Relaxed structures: amorphous Si56La32B12 oxide

A learned potential made each cell by melting and quenching, and DFT then relaxed it at 0 K.

A cell of the glass, with its volume free (B4La12O64Si20), relaxed in r2SCAN+rVV10:
100
Lattice="11.0845 0 0 0 11.0845 0 0 0 11.0845" pbc="T T T"
Si 5.316 0.402 0.065
O 3.875 10.668 0.185
O 1.63 0.78 0.537
O 8.987 6.913 0.652
O 4.136 6.076 0.803
O 7.999 2.58 0.851
O 3.823 3.36 0.929
Si 4.6 7.62 0.882
La 1.236 7.347 1.404
O 6.136 7.714 1.415
Si 3.506 4.799 1.541
O 5.738 0.695 1.593
O 1.941 5.117 1.836
O 3.472 8.388 1.757
O 8.973 10.789 1.775
O 8 4.916 2.135
Si 8.856 6.295 2.114
Si 1.655 0.907 2.199
O 10.858 8.809 2.205
Si 8.123 3.292 2.27
O 1.83 2.44 2.565
Si 10.202 10.202 2.574
O 0.285 0.289 2.822
O 2.871 0.136 2.933
O 10.309 6.144 2.878
La 4.527 2.141 3.01
O 4.269 4.708 3.049
Si 6.419 7.804 3.026
O 9.5 3.045 3.165
O 7.978 7.237 3.226
O 6.998 2.716 3.329
La 7.516 0.259 3.4
La 0.474 4.052 3.43
O 6.437 9.36 3.478
O 5.118 7.248 3.776
La 4.077 9.496 4.024
O 9.722 10.016 4.159
Si 3.751 5.075 4.528
O 2.4 6.026 4.52
O 1.509 8.557 4.601
O 5.127 0.521 4.664
La 9.923 7.834 4.887
O 3.192 3.588 4.987
La 0.629 0.016 5.443
O 0.967 2.387 5.379
La 8.52 3.283 5.531
Si 2.016 7.327 5.482
O 10.37 4.954 5.594
O 4.79 5.497 5.679
O 8.789 0.938 5.795
O 6.152 3.016 5.951
Si 2.166 3.088 6.211
O 3.416 7.674 6.227
O 5.94 7.962 6.21
O 0.776 6.856 6.438
Si 4.812 6.869 6.537
O 2.865 10.541 6.528
O 7.163 10.123 6.573
O 10.71 9.476 6.693
Si 0.245 5.332 6.837
La 5.027 1.124 6.881
O 1.597 4.45 6.902
O 8.523 7.752 6.86
B 6.323 3.878 7.005
Si 8.158 0.253 7.128
Si 7.169 8.564 7.071
O 7.46 4.601 7.16
O 3.01 2.292 7.303
O 0.386 1.022 7.727
O 7.189 1.24 7.947
B 10.572 1.881 7.895
O 9.568 2.658 7.885
B 10.157 9.643 7.911
Si 2.936 9.99 8.031
O 5.411 3.775 8.063
O 4.988 6.444 8.06
O 9.164 10.568 8.156
O 10.582 5.377 8.264
O 2.043 8.68 8.373
O 4.552 9.768 8.353
O 6.809 8.471 8.692
Si 5.131 5.133 9.033
O 10.543 8.879 9.012
O 2.482 0.045 9.166
B 10.592 4.376 9.345
Si 0.929 8.39 9.534
Si 5.56 9.16 9.524
O 0.56 3.59 9.568
O 3.696 4.814 9.625
La 8.572 6.571 9.564
La 2.741 2.859 9.809
La 7.5 2.917 9.781
O 6.513 5.241 9.884
O 9.402 4.446 10.024
O 5.192 1.652 10.134
O 0.791 6.987 10.237
O 4.72 8.104 10.399
O 6.234 10.323 10.411
O 1.474 9.364 10.794
Si 2.372 10.71 10.751

A cell of the glass, with its volume free (B5La11O64Si20), relaxed in r2SCAN+rVV10:
100
Lattice="11.1244 0 0 0 11.1244 0 0 0 11.1244" pbc="T T T"
Si 0.247 5.535 0.021
Si 4.582 10.818 0.123
O 2.962 10.628 0.338
O 9.222 0.344 0.428
O 0.07 7.072 0.424
O 3.872 7.08 0.486
Si 7.999 6.677 0.706
O 6.42 6.751 0.714
La 6.674 2.156 0.786
Si 1.582 0.116 1.012
O 8.541 5.229 1.097
O 10.998 4.498 1.237
O 5.263 0.017 1.518
La 2.124 7.931 1.479
O 8.708 7.89 1.544
O 0.663 9.972 1.518
O 8.99 2.707 1.774
Si 9.511 4.199 1.916
La 2.848 3.554 2.039
O 1.963 1.076 2.275
O 5.21 3.116 2.264
O 7.168 0.484 2.724
La 9.354 0.48 2.841
B 5.898 10.961 2.799
O 2.486 5.992 2.952
Si 9.265 7.872 3.141
O 10.793 7.377 3.152
O 3.234 9.217 3.243
O 5.984 9.516 3.238
O 6.744 4.678 3.264
B 5.628 3.756 3.511
O 9.424 4.722 3.489
O 0.966 3.555 3.671
O 4.841 7.143 3.659
O 9.022 9.344 3.711
O 4.976 0.489 3.782
O 4.369 4.517 3.936
O 8.142 6.906 3.869
Si 4.665 8.754 3.866
Si 3.741 5.997 4.036
Si 7.962 5.29 4.09
La 2.649 0.144 4.433
O 6.003 2.829 4.579
O 9.941 2.191 4.748
La 0.611 5.886 4.663
Si 0.362 2.821 4.958
Si 5.43 1.423 5.07
O 8.72 0.261 5.163
O 1.15 1.535 5.517
O 3.038 6.335 5.463
O 4.719 9.106 5.46
La 7.306 9.477 5.534
B 9.447 1.239 5.639
O 7.832 4.978 5.664
O 3.963 1.465 5.817
O 10.226 7.109 5.975
O 6.318 0.533 6.108
O 0.255 3.95 6.136
O 6.752 7.24 6.622
O 9.866 1.202 6.987
Si 7.317 5.776 6.975
O 9.751 9.567 7.001
Si 10.601 8.116 7.104
La 4.244 7.473 7.24
O 1.06 8.486 7.168
O 0.808 10.944 7.735
Si 10.306 10.929 7.704
O 6.13 4.986 7.788
La 4.729 0.457 7.941
La 0.676 2.64 8.032
O 8.579 5.633 8.002
O 3.2 9.678 7.996
O 5.984 9.545 8.343
Si 1.637 9.577 8.307
O 10.188 7.625 8.618
O 4.785 3.026 8.746
O 2.664 1.598 8.766
O 2.769 6.477 8.851
O 2.427 4.111 8.954
Si 5.897 4.154 9.187
Si 9.422 6.289 9.153
O 9.857 10.961 9.257
Si 3.356 2.832 9.535
B 2.396 5.412 9.514
O 5.545 7.506 9.454
B 5.631 8.91 9.468
O 10.202 2.395 9.682
O 10.505 5.252 9.775
O 1.096 9.241 9.767
O 7.07 3.465 9.993
O 5.054 5.133 10.211
O 5.116 0.856 10.273
O 8.53 7.015 10.313
Si 10.206 1.03 10.465
O 5.183 9.43 10.658
O 1.829 5.337 10.835
Si 5.154 6.635 10.822
La 10.228 9.084 10.884
O 0.633 0.844 11.014
O 3.355 2.837 11.118

A cell of the glass, with its volume free (B4La12O66Si21), relaxed in r2SCAN+rVV10:
103
Lattice="11.2608 0 0 0 11.2608 0 0 0 11.2608" pbc="T T T"
O 7.314 6.027 0.033
Si 6.794 9.832 0.079
O 8.142 8.972 0.293
O 5.551 8.771 0.423
La 4.44 0.737 0.576
La 7.736 1.873 0.63
Si 1.798 2.244 0.633
Si 6.131 5.114 0.689
La 2.901 5.963 0.92
La 10.576 9.834 1.013
La 10.4 4.754 1.086
O 6.669 11.015 1.217
O 2.139 0.81 1.441
O 6.855 3.832 1.411
O 9.857 0.739 1.616
O 1.552 3.374 1.809
O 5.364 5.983 1.822
La 7.339 7.426 2.164
O 2.261 7.838 2.184
O 0.802 5.779 2.347
O 8.937 5.815 2.4
O 5.075 1.53 2.756
O 10.06 3.144 2.759
O 0.642 10.455 2.762
Si 1.785 0.236 2.977
Si 9.689 1.593 2.981
O 8.048 1.704 3.145
Si 1.107 7.173 3.076
O 10.951 8.003 3.162
O 8.89 9.481 3.158
Si 1.958 3.146 3.412
O 3.572 3.304 3.424
B 4.775 2.614 3.515
O 6.097 8.859 3.577
O 1.515 1.632 3.758
La 8.01 4.228 3.801
O 3.122 10.916 3.765
La 6.801 11.128 3.806
Si 9.901 8.729 4.176
O 10.302 1.012 4.365
O 5.695 3.137 4.424
O 1.256 4.16 4.43
O 7.109 6.27 4.554
O 1.595 6.943 4.638
O 4.252 7.458 4.891
Si 5.505 8.455 5.001
O 9.172 7.699 5.188
O 10.681 9.734 5.223
Si 3.364 10.453 5.302
B 6.392 2.445 5.468
Si 2.755 7.623 5.502
O 4.913 9.94 5.535
Si 10.032 11.191 5.519
O 2.4 9.209 5.646
O 6.073 1.159 5.719
Si 7.806 7.032 5.789
O 8.46 11.065 5.763
Si 0.536 4.058 5.884
O 7.443 3.178 5.952
O 10.207 4.255 5.955
O 6.677 8.243 6.139
O 0.905 2.518 6.294
O 3.108 0.33 6.413
O 10.877 0.335 6.906
O 1.357 4.904 7.005
O 2.876 7.041 6.984
O 8.149 6.206 7.119
Si 0.459 1.619 7.497
La 7.013 10.813 7.609
La 8.706 3.966 7.758
Si 2.092 6.005 7.92
Si 3.105 0.407 8.031
O 8.723 9.286 8.239
O 1.716 1.17 8.406
O 7.1 1.82 8.378
O 4.485 1.078 8.548
O 10.708 2.369 8.528
O 5.188 3.683 8.501
La 10.865 9.549 8.541
O 0.875 6.913 8.568
O 2.877 10.208 8.722
O 5.826 6.257 8.788
O 3.179 5.366 8.945
Si 5.653 2.211 8.985
Si 4.803 5.127 9.217
O 9.812 5.594 9.36
La 7.872 7.277 9.373
Si 11.097 6.503 9.794
O 6.508 10.419 9.884
O 10.17 0.226 10.047
Si 10.449 1.81 10.092
B 2.472 9.922 10.054
O 10.423 7.927 10.254
O 1.208 9.835 10.423
O 9.295 2.849 10.547
O 5.797 2.073 10.587
O 4.933 4.803 10.842
O 3.692 7.535 10.771
O 0.751 5.76 10.889
O 0.452 2.219 11.035
O 3.568 9.881 10.956
O 3.114 2.477 11.067
B 4.273 8.652 11.131

A cell of the glass, with its volume free (B4La12O64Si20), relaxed in r2SCAN+rVV10:
100
Lattice="11.1682 0 0 0 11.1682 0 0 0 11.1682" pbc="T T T"
Si 7.687 4.976 0.009
O 0.91 6.322 0.054
O 1.336 3.129 0.495
O 8.869 9.266 0.638
La 3.742 3.066 1.076
O 3.187 7.19 1.081
O 5.982 9.479 1.332
O 7.023 5.516 1.374
La 0.2 4.745 1.69
O 7.687 0.397 1.85
O 1.526 9.469 1.876
B 9.15 8.956 2.024
O 9.68 7.582 2.077
O 3.223 1.007 2.277
O 2.537 4.968 2.345
O 5.426 3.661 2.426
La 3.673 9.459 2.401
Si 7.015 10.215 2.394
Si 3.318 6.358 2.545
O 10.127 10.002 2.55
Si 6.071 5.099 2.622
O 4.922 6.229 2.735
O 8.017 9.091 2.934
Si 0.497 9.92 2.991
La 9.534 1.29 3.164
O 9.416 5.435 3.19
B 9.944 6.793 3.222
O 0.756 0.364 3.338
O 0.332 6.614 3.295
Si 2.355 0.789 3.582
O 0.057 3.018 3.65
O 3.003 7.442 3.73
O 5.96 10.431 3.681
O 6.944 5.305 3.993
O 8.481 3.109 4.206
Si 8.431 4.708 4.288
O 0.685 9.08 4.408
O 2.946 10.682 4.389
O 9.799 7.444 4.589
Si 0.304 7.532 4.641
O 2.268 2.006 4.682
Si 0.999 3.029 4.94
O 6.075 8.096 5.044
Si 6.069 9.719 5.149
O 1.556 4.518 5.185
O 9.349 0.557 5.307
O 8.736 5.135 5.835
O 0.997 6.903 5.967
La 3.982 7.61 6.002
O 7.461 9.966 5.962
O 6.235 1.662 6.144
O 4.877 10.087 6.172
La 8.003 7.296 6.298
O 0.455 2.52 6.43
Si 8.85 10.714 6.432
Si 1.577 5.451 6.498
La 2.579 0.243 6.698
B 5.428 2.668 6.651
La 8.286 2.778 6.755
O 9.728 9.35 6.81
O 6.035 3.883 6.932
O 3.098 5.676 6.956
O 4.208 2.342 7.212
O 2.767 8.895 7.457
O 0.6 10.78 7.577
O 0.769 4.761 7.721
O 8.457 0.352 7.765
O 5.729 6.824 7.827
Si 0.208 3.221 7.947
La 5.909 0.265 8
Si 10.799 9.619 8.067
O 9.85 3.199 8.333
O 0.401 8.157 8.404
La 4.483 4.56 8.601
O 3.69 0.042 8.791
O 8.086 7.545 8.758
Si 1.988 8.438 8.775
O 1.11 2.434 9.066
O 7.115 1.993 9.174
Si 6.603 7.06 9.183
O 9.99 9.814 9.432
O 2.724 7.207 9.519
O 6.726 5.585 9.931
O 1.85 9.619 9.895
O 6.54 10.535 10.091
Si 2.946 10.778 10.138
B 6.589 2.756 10.166
O 5.781 8.033 10.23
O 5.243 2.959 10.305
La 8.767 0.296 10.443
La 9.991 7.645 10.634
Si 0.956 1.928 10.654
O 3.326 5.022 10.677
O 2.244 0.888 10.824
Si 2.508 6.392 10.94
Si 5.664 9.498 10.902
O 7.513 3.356 11.043
O 10.706 1.33 11.094
O 9.219 5.444 11.115
O 4.095 10.042 11.079

A cell of the glass, with its volume free (B4La12O66Si21), relaxed in r2SCAN+rVV10:
103
Lattice="11.3011 0 0 0 11.3011 0 0 0 11.3011" pbc="T T T"
O 5.277 1.077 0.093
O 6.051 6.89 0.124
Si 7.419 9.666 0.076
O 8.024 11.141 0.235
O 5.243 3.686 0.417
Si 1.671 6.741 0.45
La 0.592 0.408 0.62
O 1.825 5.148 0.754
Si 5.456 2.269 1.152
Si 8.368 2.496 1.365
Si 5.895 7.771 1.457
O 7.158 8.882 1.515
O 8.294 4.149 1.601
La 9.313 7.376 1.631
O 1.877 2.261 1.747
O 1.849 7.662 1.719
O 4.516 8.492 1.659
O 6.878 2.064 1.94
O 3.004 11.226 1.856
La 0.215 3.912 2.036
O 9.674 1.973 2.11
O 0.452 10.199 2.421
Si 2.96 1.357 2.538
O 4.442 2.11 2.453
O 6.35 6.688 2.631
La 2.768 9.219 2.932
B 8.563 4.429 2.99
O 9.458 5.45 3.176
O 3.923 5.637 3.321
O 10.431 8.158 3.428
O 9.285 10.642 3.418
Si 10.632 9.795 3.534
Si 5.309 6.363 3.841
O 8.082 3.578 3.912
O 1.168 5.522 3.851
O 2.572 1.206 4.141
O 0.279 2.641 4.193
Si 2.667 5.232 4.318
O 4.95 7.824 4.439
La 5.865 2.977 4.482
La 9.317 1.353 4.598
O 2.852 3.627 4.603
O 6.592 0.808 4.86
Si 1.723 2.427 4.856
O 6.034 5.374 4.861
O 11.29 10.18 5.017
La 10.509 6.381 5.339
O 4.813 10.094 5.505
O 3.021 6.002 5.721
O 2.87 8.372 5.8
Si 4.521 8.533 5.85
Si 5.795 11.296 5.997
B 2.312 7.13 6.13
O 9.812 8.309 6.185
Si 10.513 9.742 6.412
O 1.518 2.303 6.456
O 8.629 2.433 6.52
O 9.342 10.953 6.596
O 4.785 1.059 6.736
O 9.121 5.05 6.675
O 5.699 3.455 6.797
O 1.153 7.013 6.78
O 5.226 7.816 7.085
O 6.764 10.662 7.113
La 6.567 5.702 7.175
Si 8.916 3.645 7.527
Si 5.021 2.339 7.712
O 0.173 9.839 7.669
Si 8.222 10.781 7.783
Si 2.046 2.192 7.963
O 3.528 2.878 8.128
O 2.017 0.659 8.376
O 8.585 9.359 8.435
O 7.695 4.088 8.541
O 3.116 9.361 8.479
O 10.133 3.215 8.55
O 8.135 0.619 8.926
La 0.98 8.242 8.908
O 7.4 7.053 9.033
O 1.353 3.176 9.062
O 5.623 1.945 9.189
O 5.067 5.478 9.186
O 10.059 7.258 9.225
Si 2.738 10.751 9.209
Si 8.633 8.032 9.323
La 4.881 7.976 9.524
O 4.153 0.12 9.614
Si 11.188 3.673 9.678
O 0.029 5.3 9.663
B 5.042 1.018 10.051
La 3.395 4.523 10.295
B 10.493 6.282 10.313
O 10.287 0.459 10.409
Si 8.753 0.811 10.412
O 2.68 6.936 10.44
O 6.207 9.598 10.374
O 1.727 10.332 10.398
La 7.166 4.926 10.589
O 8.659 8.657 10.869
O 8.306 2.299 11.036
O 9.393 5.853 11.106
O 11.124 3.081 11.162
O 0.11 7.123 11.229
